Relaxed structures from a DFT study of Ti on Al's site in Al7BN8 (Cm)

They can include metastable forms and reference structures, such as a clean host or a free molecule. Learned potentials proposed many of the starting structures, and made any amorphous part.

A periodic cell (Al41B6N48Ti, charge +1), relaxed in r2SCAN:
96
Lattice="9.7657 0 0.0055 4.8829 -9.1373 0.0027 -0.0177 0 -10.5579" pbc="T T T"
Al 4.999 -6.071 -10.554
N 12.892 -6.1 -10.531
N 8.015 -3.039 -10.537
Al 9.89 -3.045 -10.534
Al 5.048 -0.016 -10.547
N 5.501 -7.643 -9.637
Ti 7.435 -7.63 -9.63
N 10.334 -7.588 -9.63
Al 12.242 -7.583 -9.64
Al 2.495 -4.605 -9.642
N 10.379 -4.59 -9.63
N 5.492 -4.545 -9.634
Al 7.367 -4.501 -9.629
N 5.487 -1.553 -9.633
Al 7.371 -1.556 -9.638
Al 2.478 -1.531 -9.631
N 10.37 -1.494 -9.63
Al 4.947 -4.581 -7.854
Al 9.839 -4.555 -7.852
Al 4.954 -1.518 -7.852
Al 4.94 -7.612 -7.829
Al 9.869 -7.624 -7.827
N 12.795 -7.5 -7.802
N 3.034 -4.7 -7.799
N 7.92 -4.447 -7.798
N 7.915 -1.656 -7.798
Al 9.829 -1.541 -7.849
N 3.033 -1.4 -7.795
N 7.932 -7.753 -7.74
N 5.541 -6.096 -6.996
Al 7.376 -6.066 -6.954
N 10.591 -6.087 -7.01
B 12.221 -6.087 -6.987
Al 2.496 -3.056 -6.976
N 5.704 -3.05 -7.015
B 7.332 -3.043 -6.988
N 10.423 -3.047 -6.99
N 0.823 -0.008 -7.01
B 2.439 -0.044 -6.959
N 5.541 -0.007 -6.99
Al 7.382 -0.013 -6.975
N 12.745 -6.097 -5.398
N 7.862 -3.049 -5.4
N 2.978 -0.014 -5.39
Al 4.876 -6.094 -5.275
Al 9.901 -6.091 -5.25
N 3.138 -3.052 -5.256
Al 5.013 -3.051 -5.257
Al 9.761 -3.048 -5.274
Al 0.125 -0.006 -5.25
Al 4.881 -0.01 -5.271
N 8.019 -0.005 -5.253
N 8.024 -6.094 -5.247
Al 12.256 -7.652 -4.368
N 5.497 -7.592 -4.359
Al 7.375 -7.586 -4.371
N 10.375 -7.643 -4.357
N 5.497 -4.599 -4.359
Al 7.376 -4.599 -4.37
Al 2.496 -4.541 -4.37
N 10.381 -4.543 -4.355
Al 2.491 -1.571 -4.366
N 10.378 -1.553 -4.351
N 5.497 -1.505 -4.356
Al 7.376 -1.494 -4.366
Al 4.953 -7.627 -2.587
Al 9.845 -7.6 -2.582
Al 4.955 -4.553 -2.586
Al 9.844 -4.577 -2.582
Al 4.962 -1.543 -2.582
Al 9.839 -1.516 -2.577
N 12.805 -7.745 -2.522
N 7.922 -7.484 -2.52
N 7.921 -4.696 -2.528
N 3.041 -4.447 -2.522
N 3.042 -1.657 -2.523
N 7.925 -1.396 -2.519
B 7.332 -6.08 -1.785
N 5.544 -9.136 -1.714
N 5.715 -6.09 -1.747
N 10.432 -6.089 -1.717
Al 12.273 -6.096 -1.707
B 2.456 -3.055 -1.725
N 5.546 -3.05 -1.712
Al 7.385 -3.044 -1.704
N 10.592 -3.046 -1.732
Al 2.495 -0.01 -1.742
N 5.707 0 -1.745
B 7.342 -0.001 -1.732
N 12.741 -9.135 -0.114
N 7.884 -6.054 -0.143
N 2.987 -3.054 -0.121
Al 9.801 -6.07 -0.005
Al 4.885 -3.048 0
N 3.155 -0.04 0
Al 9.754 -0.021 -0.008

A periodic cell (Al41B6N48Ti, charge -1), relaxed in r2SCAN:
96
Lattice="9.7657 0 0.0055 4.8829 -9.1373 0.0027 -0.0177 0 -10.5579" pbc="T T T"
Al 5.012 -6.061 -10.552
Al 4.873 -9.125 -10.546
Al 9.706 -6.068 -10.52
N 12.893 -6.086 -10.521
N 8.008 -3.064 -10.512
Al 4.887 -3.047 -10.542
Al 9.88 -3.037 -10.521
N 3.169 -0.007 -10.547
Al 5.034 -0.005 -10.536
N 5.484 -7.611 -9.617
N 10.351 -7.593 -9.628
Al 12.24 -7.574 -9.625
Al 2.486 -4.595 -9.63
Al 7.426 -4.623 -9.582
N 10.376 -4.572 -9.627
N 5.506 -4.541 -9.628
Al 7.373 -1.567 -9.626
Al 2.493 -1.488 -9.631
N 5.492 -1.546 -9.623
N 10.374 -1.482 -9.624
Ti 7.456 -7.5 -9.543
Al 9.777 -4.573 -7.858
Al 4.956 -7.604 -7.819
Al 9.775 -7.584 -7.843
N 12.802 -7.477 -7.784
N 3.043 -4.703 -7.79
Al 4.972 -4.564 -7.849
N 7.909 -1.593 -7.79
Al 4.938 -1.495 -7.843
Al 9.819 -1.541 -7.84
N 3.025 -1.449 -7.788
N 7.884 -4.276 -7.717
N 7.885 -7.913 -7.612
Al 7.437 -6.075 -7.11
N 10.408 -9.112 -6.984
Al 12.248 -9.111 -6.967
N 5.562 -6.082 -7
N 10.594 -6.08 -6.997
B 12.219 -6.083 -6.992
Al 2.486 -3.073 -6.973
N 10.412 -3.058 -6.984
N 5.683 -3.01 -6.997
B 7.334 -2.996 -6.977
N 0.792 -0.029 -6.988
B 2.438 -0.068 -6.945
N 12.755 -6.088 -5.39
N 7.857 -3 -5.372
Al 9.75 -9.132 -5.265
Al 4.894 -6.084 -5.289
N 8.014 -6.08 -5.308
Al 9.883 -6.084 -5.255
Al 4.997 -3.029 -5.253
Al 9.752 -3.042 -5.267
N 2.97 -0.05 -5.348
N 12.885 -9.127 -5.233
N 3.121 -3.051 -5.239
Al 0.111 -0.008 -5.242
N 5.491 -7.587 -4.367
Al 7.376 -7.582 -4.416
Al 12.255 -7.633 -4.357
N 5.49 -4.581 -4.37
Al 7.373 -4.583 -4.418
Al 2.492 -4.544 -4.361
N 10.377 -7.628 -4.349
N 10.381 -4.541 -4.349
Al 2.482 -1.572 -4.335
N 10.367 -1.551 -4.33
N 5.488 -1.489 -4.339
Al 7.369 -1.479 -4.339
Al 4.953 -7.616 -2.589
Al 9.832 -7.589 -2.574
N 7.917 -7.495 -2.579
N 7.916 -4.662 -2.592
Al 9.831 -4.576 -2.575
Al 4.952 -4.544 -2.593
Al 4.954 -1.528 -2.564
Al 9.836 -1.506 -2.555
N 12.803 -7.734 -2.512
N 3.036 -4.439 -2.515
N 3.035 -1.655 -2.498
N 7.922 -1.386 -2.494
N 5.683 -6.078 -1.773
B 7.336 -6.067 -1.807
N 5.548 -9.121 -1.705
Al 7.392 -9.115 -1.707
N 10.598 -9.127 -1.734
B 12.228 -9.135 -1.707
N 10.421 -6.083 -1.694
Al 12.263 -6.087 -1.686
Al 7.389 -3.059 -1.687
B 2.458 -3.042 -1.703
N 5.545 -3.043 -1.71
N 10.588 -3.04 -1.721
N 7.852 -6.012 -0.341
N 12.755 -9.131 -0.103
N 2.997 -3.045 -0.111

A periodic cell (Al41B6N48Ti, charge -1, atomic moments summing to 1.3 μB), relaxed in r2SCAN:
96
Lattice="9.7657 0 0.0055 4.8829 -9.1373 0.0027 -0.0177 0 -10.5579" pbc="T T T"
Al 4.876 -9.126 -10.544
Al 5.006 -6.087 -10.527
N 12.877 -6.091 -10.527
N 7.996 -3.059 -10.513
Al 4.867 -3.04 -10.546
Al 9.869 -3.041 -10.522
Al 5 -0.013 -10.542
N 5.442 -7.632 -9.625
N 10.325 -7.588 -9.628
Al 12.24 -7.582 -9.634
Al 2.488 -4.599 -9.637
Al 7.37 -4.602 -9.603
N 10.376 -4.578 -9.622
N 5.471 -4.533 -9.631
Al 7.371 -1.56 -9.631
Al 2.48 -1.484 -9.644
N 5.492 -1.545 -9.625
N 10.364 -1.495 -9.625
Ti 7.543 -7.459 -9.521
Al 4.951 -4.573 -7.851
Al 9.808 -4.55 -7.85
Al 4.951 -7.595 -7.85
Al 9.834 -7.617 -7.815
N 12.783 -7.481 -7.784
N 3.029 -4.698 -7.79
N 7.918 -1.614 -7.792
Al 4.944 -1.506 -7.849
Al 9.831 -1.525 -7.843
N 3.031 -1.426 -7.791
N 7.907 -4.333 -7.742
N 7.953 -7.856 -7.588
Al 7.382 -6.077 -7.062
Al 12.265 -9.128 -6.964
N 5.528 -6.082 -6.983
N 10.585 -6.077 -7.001
B 12.213 -6.082 -6.991
Al 2.492 -3.055 -6.975
N 5.691 -3.028 -7.004
B 7.341 -3.022 -6.988
N 10.419 -3.041 -6.983
N 0.81 -0.005 -6.993
N 5.547 -0.004 -6.973
B 2.459 -0.03 -6.937
N 12.743 -6.089 -5.386
N 7.858 -3.014 -5.383
Al 4.878 -6.086 -5.274
N 8.003 -6.075 -5.287
Al 9.875 -6.082 -5.255
Al 5.003 -3.035 -5.253
Al 9.753 -3.038 -5.27
N 2.973 -0.039 -5.34
Al 4.87 -0.002 -5.262
Al 5.004 -9.136 -5.243
N 12.894 -9.131 -5.233
N 3.127 -3.049 -5.247
N 5.492 -7.584 -4.356
Al 7.375 -7.575 -4.392
N 10.374 -7.63 -4.356
Al 12.255 -7.638 -4.357
N 5.484 -4.583 -4.359
Al 7.365 -4.582 -4.404
Al 2.492 -4.539 -4.364
N 10.379 -4.538 -4.357
Al 2.48 -1.573 -4.342
N 5.493 -1.495 -4.34
Al 7.372 -1.484 -4.345
N 10.365 -1.548 -4.336
Al 4.958 -7.615 -2.577
Al 9.831 -7.594 -2.577
N 7.92 -7.489 -2.56
N 7.918 -4.655 -2.586
Al 9.832 -4.569 -2.583
Al 4.953 -4.546 -2.579
Al 4.946 -1.53 -2.566
Al 9.832 -1.506 -2.559
N 12.805 -7.736 -2.516
N 3.038 -4.44 -2.521
N 3.029 -1.66 -2.515
N 7.918 -1.389 -2.501
N 5.695 -6.075 -1.751
B 7.35 -6.05 -1.779
N 5.539 -9.128 -1.713
Al 7.381 -9.126 -1.704
N 10.592 -9.129 -1.736
N 10.438 -6.081 -1.726
Al 12.274 -6.088 -1.698
Al 7.384 -3.052 -1.688
B 2.457 -3.042 -1.708
N 5.542 -3.039 -1.707
N 10.585 -3.042 -1.723
B 7.34 0 -1.712
N 7.913 -5.973 -0.319
N 2.983 -3.052 -0.115
N 7.861 0 -0.114
Al 9.772 -6.056 -0.005
N 3.161 -0.05 -0.016

A periodic cell (Al41B6N48Ti, charge -3), relaxed in r2SCAN:
96
Lattice="9.7657 0 0.0055 4.8829 -9.1373 0.0027 -0.0177 0 -10.5579" pbc="T T T"
N 7.986 -3.085 -10.504
Al 9.856 -3.03 -10.531
N 3.143 0 -10.538
Al 5.008 -0.027 -10.544
N 10.342 -7.603 -9.659
Al 12.239 -7.585 -9.708
Al 2.484 -4.597 -9.712
N 10.368 -4.574 -9.657
N 5.473 -7.614 -9.632
Ti 7.434 -7.486 -9.553
Al 7.427 -4.653 -9.58
N 5.506 -4.556 -9.639
N 5.479 -1.561 -9.617
Al 7.361 -1.59 -9.606
Al 2.481 -1.48 -9.611
N 10.36 -1.481 -9.619
Al 9.775 -7.597 -7.869
N 12.795 -7.503 -7.88
N 3.035 -4.689 -7.884
Al 4.961 -4.579 -7.863
Al 9.777 -4.573 -7.882
Al 4.943 -7.602 -7.831
N 7.904 -1.598 -7.771
N 3.021 -1.455 -7.771
Al 4.933 -1.506 -7.839
Al 9.813 -1.542 -7.835
N 7.886 -4.275 -7.716
N 7.887 -7.923 -7.622
Al 7.426 -6.082 -7.113
N 10.567 -6.085 -7.058
B 12.223 -6.086 -7.09
N 10.411 -9.116 -6.996
Al 12.254 -9.084 -6.962
N 5.55 -6.088 -6.991
Al 2.492 -3.11 -6.967
N 10.415 -3.065 -6.996
N 5.679 -3.02 -7.001
B 7.344 -2.998 -6.967
N 0.79 -0.031 -6.994
B 2.448 -0.077 -6.94
N 12.726 -6.093 -5.632
N 7.872 -2.996 -5.375
N 2.986 -0.065 -5.355
Al 9.774 -9.129 -5.262
Al 4.831 -6.091 -5.25
N 8.032 -6.087 -5.321
Al 9.918 -6.09 -5.277
Al 9.776 -3.058 -5.265
Al 4.99 -3.041 -5.253
N 12.88 -9.083 -5.22
N 3.118 -3.107 -5.226
Al 0.103 -0.007 -5.245
N 5.517 -7.609 -4.383
Al 7.39 -7.589 -4.417
N 10.402 -7.628 -4.365
N 5.516 -4.573 -4.388
Al 7.386 -4.591 -4.42
N 10.406 -4.554 -4.363
Al 12.329 -7.487 -4.283
Al 2.566 -4.701 -4.285
Al 2.487 -1.602 -4.336
N 10.368 -1.553 -4.337
N 5.49 -1.497 -4.345
Al 7.375 -1.46 -4.338
Al 4.859 -7.563 -2.625
Al 9.873 -7.609 -2.587
N 7.946 -7.491 -2.586
N 7.943 -4.684 -2.597
Al 4.859 -4.612 -2.629
Al 9.873 -4.57 -2.587
Al 4.934 -1.558 -2.567
Al 9.817 -1.49 -2.56
N 3.022 -1.585 -2.502
N 7.91 -1.468 -2.495
N 12.75 -7.962 -2.416
N 2.983 -4.224 -2.416
Al 12.344 -6.093 -1.913
N 5.723 -6.087 -1.769
B 7.36 -6.072 -1.819
N 5.53 -9.09 -1.723
Al 7.375 -9.078 -1.717
N 10.461 -6.09 -1.732
N 5.526 -3.089 -1.727
Al 7.371 -3.111 -1.696
B 2.455 -2.972 -1.687
N 10.557 -2.999 -1.711
B 7.339 -0.081 -1.696
N 5.683 -0.046 -1.726
N 7.885 -6.019 -0.353
N 12.906 -6.093 -0.063
N 2.988 -2.997 -0.081
N 7.86 -0.056 -0.076
Al 14.64 -9.131 0
Al 5.016 -6.067 -0.025
Al 9.76 -6.075 -0.018
Al 4.894 -3.06 0.002

A periodic cell (Al41B6N48Ti, charge -3, atomic moments summing to 1.3 μB), relaxed in r2SCAN:
96
Lattice="9.7657 0 0.0055 4.8829 -9.1373 0.0027 -0.0177 0 -10.5579" pbc="T T T"
Al 4.974 -0.034 -10.55
N 7.974 -3.075 -10.508
Al 9.847 -3.034 -10.534
N 10.318 -7.6 -9.659
Al 12.24 -7.593 -9.713
Al 2.49 -4.6 -9.715
N 10.372 -4.578 -9.653
N 5.445 -7.631 -9.638
Al 7.368 -4.62 -9.606
N 5.471 -4.546 -9.64
N 5.477 -1.56 -9.622
Al 7.358 -1.579 -9.615
Al 2.466 -1.478 -9.625
N 10.349 -1.494 -9.621
Ti 7.538 -7.449 -9.537
Al 4.943 -7.593 -7.862
N 12.778 -7.507 -7.875
N 3.024 -4.687 -7.879
Al 4.942 -4.588 -7.86
Al 9.806 -4.556 -7.877
Al 9.831 -7.627 -7.843
N 7.912 -1.623 -7.776
Al 4.939 -1.516 -7.846
Al 9.825 -1.529 -7.839
N 3.026 -1.432 -7.775
N 7.906 -4.338 -7.747
N 7.951 -7.866 -7.603
Al 7.374 -6.086 -7.055
N 10.557 -6.084 -7.061
B 12.216 -6.088 -7.084
Al 12.27 -9.104 -6.962
N 5.518 -6.089 -6.968
Al 2.498 -3.093 -6.971
N 10.422 -3.052 -6.995
N 5.687 -3.037 -7.009
B 7.349 -3.025 -6.981
N 0.807 -0.011 -6.999
N 5.549 -0.006 -6.987
B 2.468 -0.041 -6.935
N 12.71 -6.096 -5.622
N 7.874 -3.012 -5.391
Al 9.776 -9.135 -5.258
N 8.023 -6.083 -5.295
Al 9.911 -6.09 -5.276
Al 9.777 -3.057 -5.268
Al 4.996 -3.047 -5.255
N 2.989 -0.055 -5.35
N 12.89 -9.091 -5.223
Al 4.812 -6.093 -5.226
N 3.123 -3.102 -5.234
Al 0.115 0 -5.249
N 5.519 -7.609 -4.374
Al 7.388 -7.585 -4.391
N 10.399 -7.631 -4.369
N 5.513 -4.572 -4.377
Al 7.379 -4.589 -4.404
N 10.405 -4.552 -4.37
Al 12.327 -7.5 -4.286
Al 2.564 -4.691 -4.291
Al 2.485 -1.601 -4.342
N 10.366 -1.554 -4.345
N 5.493 -1.503 -4.348
Al 7.377 -1.468 -4.346
Al 4.859 -7.557 -2.617
Al 9.872 -7.613 -2.588
N 7.948 -7.483 -2.563
N 7.946 -4.677 -2.59
Al 4.857 -4.62 -2.617
Al 9.873 -4.564 -2.595
Al 4.927 -1.56 -2.571
Al 9.812 -1.489 -2.565
N 3.017 -1.589 -2.517
N 7.906 -1.469 -2.505
N 12.744 -7.961 -2.422
N 2.978 -4.225 -2.424
Al 12.356 -6.093 -1.916
B 7.372 -6.058 -1.791
N 10.476 -6.087 -1.759
N 5.517 -9.094 -1.733
Al 7.361 -9.087 -1.714
N 5.74 -6.083 -1.745
N 5.521 -3.086 -1.728
Al 7.366 -3.102 -1.7
B 2.449 -2.973 -1.694
N 10.552 -3 -1.715
B 7.33 -0.08 -1.7
N 5.676 -0.047 -1.728
N 7.943 -5.98 -0.322
Al 9.808 -6.061 -0.051
N 12.893 -6.098 -0.065
N 2.977 -3.004 -0.085
N 7.854 -0.058 -0.087
Al 4.883 -9.127 -0.003
Al 5.014 -6.093 0
Al 4.874 -3.053 -0.005
N 3.132 -0.044 -0.007

A periodic cell (Al41B6N48Ti, charge -2, atomic moments summing to 0.8 μB), relaxed in r2SCAN:
96
Lattice="9.7657 0 0.0055 4.8829 -9.1373 0.0027 -0.0177 0 -10.5579" pbc="T T T"
Al 4.888 -9.134 -10.548
Al 5.023 -6.097 -10.53
Al 9.725 -6.063 -10.517
N 12.89 -6.1 -10.53
Al 4.886 -3.057 -10.546
N 8.004 -3.087 -10.509
Al 9.875 -3.054 -10.524
Al 5.007 -0.028 -10.546
Al 2.488 -1.495 -9.651
N 5.451 -7.643 -9.632
N 10.352 -7.617 -9.642
Al 12.253 -7.594 -9.634
Al 7.417 -4.672 -9.56
Al 2.503 -4.607 -9.637
N 10.404 -4.571 -9.632
N 5.491 -4.546 -9.636
N 5.5 -1.559 -9.627
Al 7.379 -1.582 -9.631
N 10.37 -1.505 -9.632
Ti 7.561 -7.47 -9.519
Al 4.976 -7.601 -7.854
Al 4.982 -4.572 -7.853
Al 9.748 -4.607 -7.879
Al 4.935 -1.494 -7.853
Al 9.782 -7.567 -7.842
N 12.805 -7.477 -7.782
N 3.054 -4.712 -7.793
N 7.913 -1.581 -7.792
N 3.024 -1.465 -7.799
Al 9.825 -1.55 -7.849
N 7.869 -4.234 -7.7
N 7.914 -7.935 -7.597
Al 7.436 -6.069 -7.162
N 10.415 -9.115 -6.989
Al 12.252 -9.105 -6.97
N 5.557 -6.086 -6.993
N 10.62 -6.082 -6.992
B 12.23 -6.092 -7
Al 2.481 -3.087 -6.987
N 10.406 -3.077 -6.997
N 5.675 -3.003 -6.997
B 7.333 -2.978 -6.982
B 2.448 -0.063 -6.956
N 0.798 -0.035 -6.993
N 12.765 -6.096 -5.378
N 7.856 -2.995 -5.365
Al 4.899 -6.092 -5.29
N 8.015 -6.082 -5.328
Al 9.884 -6.09 -5.265
N 3.118 -3.063 -5.251
Al 9.75 -3.055 -5.281
Al 4.994 -3.034 -5.257
N 2.969 -0.068 -5.346
Al 0.115 -0.013 -5.253
Al 4.866 0 -5.278
N 12.888 -9.131 -5.233
N 5.501 -7.596 -4.371
Al 7.387 -7.587 -4.429
N 10.38 -7.636 -4.356
Al 12.259 -7.638 -4.355
Al 2.496 -4.554 -4.364
N 5.493 -4.585 -4.371
Al 7.377 -4.589 -4.433
N 10.385 -4.549 -4.354
Al 2.479 -1.586 -4.343
N 10.364 -1.562 -4.342
N 5.489 -1.493 -4.344
Al 7.369 -1.481 -4.338
Al 4.966 -7.625 -2.59
Al 9.834 -7.601 -2.577
N 7.924 -7.511 -2.594
N 7.919 -4.67 -2.611
Al 4.96 -4.559 -2.59
Al 9.832 -4.59 -2.579
Al 4.951 -1.541 -2.569
Al 9.837 -1.52 -2.564
N 12.814 -7.744 -2.516
N 3.045 -4.453 -2.522
N 3.035 -1.678 -2.52
N 7.923 -1.403 -2.497
N 5.693 -6.088 -1.768
B 7.356 -6.068 -1.792
Al 7.389 -9.134 -1.715
N 10.435 -6.095 -1.706
Al 12.271 -6.099 -1.692
B 2.464 -3.053 -1.709
N 5.55 -3.052 -1.714
Al 7.394 -3.079 -1.685
N 10.588 -3.054 -1.727
N 0.662 -0.001 -1.724
N 5.716 -0.004 -1.743
B 7.348 -0.017 -1.708
N 7.897 -6.005 -0.367
N 3 -3.063 -0.125
N 7.873 -0.016 -0.12
N 3.176 -0.073 -0.034

A periodic cell (Al41B6N48Ti, atomic moments summing to 0.8 μB), relaxed in r2SCAN:
96
Lattice="9.7657 0 0.0055 4.8829 -9.1373 0.0027 -0.0177 0 -10.5579" pbc="T T T"
Al 4.869 -3.036 -10.55
Al 4.865 -9.125 -10.548
Al 4.992 -6.065 -10.546
N 12.879 -6.084 -10.526
N 8.014 -3.024 -10.532
Al 9.887 -3.03 -10.528
Al 5.04 -0.009 -10.543
N 5.457 -7.61 -9.617
Ti 7.449 -7.577 -9.593
N 10.327 -7.58 -9.623
Al 12.234 -7.57 -9.631
Al 2.478 -4.596 -9.637
N 10.361 -4.581 -9.625
N 5.486 -4.533 -9.631
Al 7.372 -4.518 -9.646
Al 2.488 -1.498 -9.634
N 5.496 -1.546 -9.624
Al 7.373 -1.546 -9.633
N 10.372 -1.48 -9.624
Al 4.947 -4.576 -7.853
Al 4.936 -7.601 -7.827
Al 9.83 -7.625 -7.82
N 12.785 -7.488 -7.788
N 3.027 -4.699 -7.794
Al 9.825 -4.55 -7.846
N 7.908 -4.421 -7.787
N 7.917 -1.643 -7.795
Al 4.948 -1.512 -7.847
Al 9.831 -1.529 -7.841
N 3.032 -1.412 -7.789
N 7.922 -7.808 -7.638
N 5.537 -6.085 -6.987
Al 7.381 -6.086 -6.966
N 10.576 -6.083 -7.003
B 12.211 -6.085 -6.988
Al 2.493 -3.051 -6.975
B 7.334 -3.05 -6.997
N 5.699 -3.043 -7.011
N 10.419 -3.042 -6.983
N 0.809 -0.004 -6.995
N 5.541 -0.006 -6.978
Al 7.379 -0.004 -6.97
B 2.449 -0.018 -6.943
N 12.741 -6.089 -5.393
N 7.859 -3.036 -5.4
N 2.973 -0.023 -5.356
Al 4.875 -6.086 -5.27
Al 5.006 -3.04 -5.256
Al 9.756 -3.041 -5.267
Al 4.873 -0.003 -5.262
N 12.896 -9.134 -5.241
N 8.015 -6.081 -5.241
Al 9.889 -6.085 -5.244
N 3.13 -3.046 -5.25
Al 0.122 0 -5.243
N 5.492 -7.584 -4.353
Al 7.374 -7.582 -4.366
N 10.377 -7.635 -4.352
Al 12.257 -7.642 -4.361
N 5.488 -4.585 -4.358
Al 7.369 -4.583 -4.377
Al 2.493 -4.536 -4.365
N 10.382 -4.537 -4.352
Al 7.377 -1.489 -4.359
Al 2.486 -1.567 -4.349
N 5.497 -1.499 -4.348
N 10.371 -1.548 -4.339
Al 4.954 -7.612 -2.577
Al 9.835 -7.593 -2.576
N 7.917 -4.661 -2.553
Al 9.835 -4.567 -2.579
Al 4.949 -4.542 -2.582
Al 4.953 -1.527 -2.573
Al 9.837 -1.502 -2.563
N 12.804 -7.734 -2.516
N 7.919 -7.481 -2.532
N 3.035 -4.436 -2.518
N 3.035 -1.654 -2.513
N 7.923 -1.382 -2.512
B 7.335 -6.049 -1.761
N 5.545 -9.122 -1.705
Al 7.387 -9.13 -1.713
N 10.598 -9.127 -1.74
B 12.226 -9.129 -1.723
N 5.695 -6.072 -1.75
N 10.429 -6.08 -1.716
Al 12.268 -6.085 -1.699
B 2.456 -3.041 -1.715
N 5.543 -3.036 -1.71
Al 7.384 -3.033 -1.7
N 10.59 -3.036 -1.726
N 7.87 -5.993 -0.244
N 12.744 -9.122 -0.105
N 2.985 -3.049 -0.112
Al 9.761 -6.064 -0.003
N 3.193 -0.044 -0.007

A periodic cell (Al41B6N48Ti, charge -4, atomic moments summing to 0.8 μB), relaxed in r2SCAN:
96
Lattice="9.7657 0 0.0055 4.8829 -9.1373 0.0027 -0.0177 0 -10.5579" pbc="T T T"
Al 4.873 -9.119 -10.547
Al 5.011 -6.087 -10.542
Al 4.872 -3.055 -10.543
N 7.979 -3.089 -10.483
Al 9.85 -3.032 -10.516
Al 4.98 -0.031 -10.536
N 10.341 -7.609 -9.653
Al 12.251 -7.588 -9.696
Al 2.5 -4.593 -9.698
N 5.45 -7.627 -9.628
N 10.394 -4.559 -9.643
N 5.491 -4.543 -9.627
N 5.483 -1.557 -9.606
Al 7.363 -1.585 -9.595
Al 2.472 -1.472 -9.614
N 10.353 -1.488 -9.611
Ti 7.556 -7.442 -9.517
Al 7.416 -4.68 -9.54
Al 4.963 -7.583 -7.851
N 12.796 -7.488 -7.86
N 3.045 -4.683 -7.866
Al 9.745 -4.594 -7.885
Al 9.779 -7.564 -7.848
Al 4.968 -4.571 -7.847
N 7.907 -1.569 -7.757
N 3.018 -1.452 -7.763
Al 4.929 -1.489 -7.83
Al 9.818 -1.536 -7.827
N 7.868 -4.217 -7.682
N 7.915 -7.928 -7.59
Al 7.426 -6.06 -7.146
B 12.231 -6.078 -7.065
N 10.416 -9.103 -6.983
N 5.546 -6.077 -6.967
N 10.591 -6.07 -7.033
Al 2.485 -3.106 -6.965
N 10.407 -3.069 -6.991
N 5.668 -2.997 -6.982
B 7.341 -2.965 -6.952
N 0.793 -0.022 -6.982
Al 12.256 -9.064 -6.95
B 2.457 -0.056 -6.937
N 12.73 -6.085 -5.604
N 7.867 -2.974 -5.353
Al 9.769 -9.117 -5.256
N 8.027 -6.072 -5.322
Al 9.911 -6.081 -5.27
Al 9.771 -3.056 -5.261
N 2.981 -0.068 -5.336
Al 4.988 -9.135 -5.235
N 12.882 -9.073 -5.204
Al 4.834 -6.083 -5.238
N 3.112 -3.101 -5.22
Al 4.983 -3.03 -5.24
N 5.519 -7.601 -4.37
Al 7.393 -7.579 -4.414
N 10.399 -7.618 -4.353
N 5.512 -4.562 -4.37
Al 7.383 -4.579 -4.418
N 10.404 -4.548 -4.35
Al 12.328 -7.48 -4.265
Al 2.564 -4.691 -4.273
Al 2.482 -1.6 -4.325
N 10.363 -1.551 -4.333
N 5.488 -1.485 -4.334
Al 7.373 -1.445 -4.319
Al 4.865 -7.559 -2.607
Al 9.87 -7.603 -2.572
N 7.945 -7.487 -2.583
N 7.94 -4.674 -2.602
Al 4.864 -4.61 -2.606
Al 9.867 -4.569 -2.575
Al 4.93 -1.553 -2.556
Al 9.815 -1.49 -2.551
N 3.02 -1.59 -2.504
N 7.909 -1.468 -2.481
N 12.752 -7.958 -2.402
N 2.986 -4.223 -2.408
Al 12.347 -6.089 -1.893
B 7.373 -6.064 -1.791
N 5.523 -9.094 -1.723
Al 7.368 -9.081 -1.706
N 5.73 -6.082 -1.747
N 10.468 -6.085 -1.724
N 5.529 -3.079 -1.714
Al 7.374 -3.113 -1.676
B 2.46 -2.975 -1.679
N 10.553 -2.999 -1.701
B 7.341 -0.073 -1.68
N 5.681 -0.042 -1.716
N 7.925 -5.996 -0.361
N 12.904 -6.091 -0.051
N 2.989 -2.999 -0.078
N 7.862 -0.06 -0.074
Al 9.775 -6.053 0.004
N 3.148 -0.053 -0.009
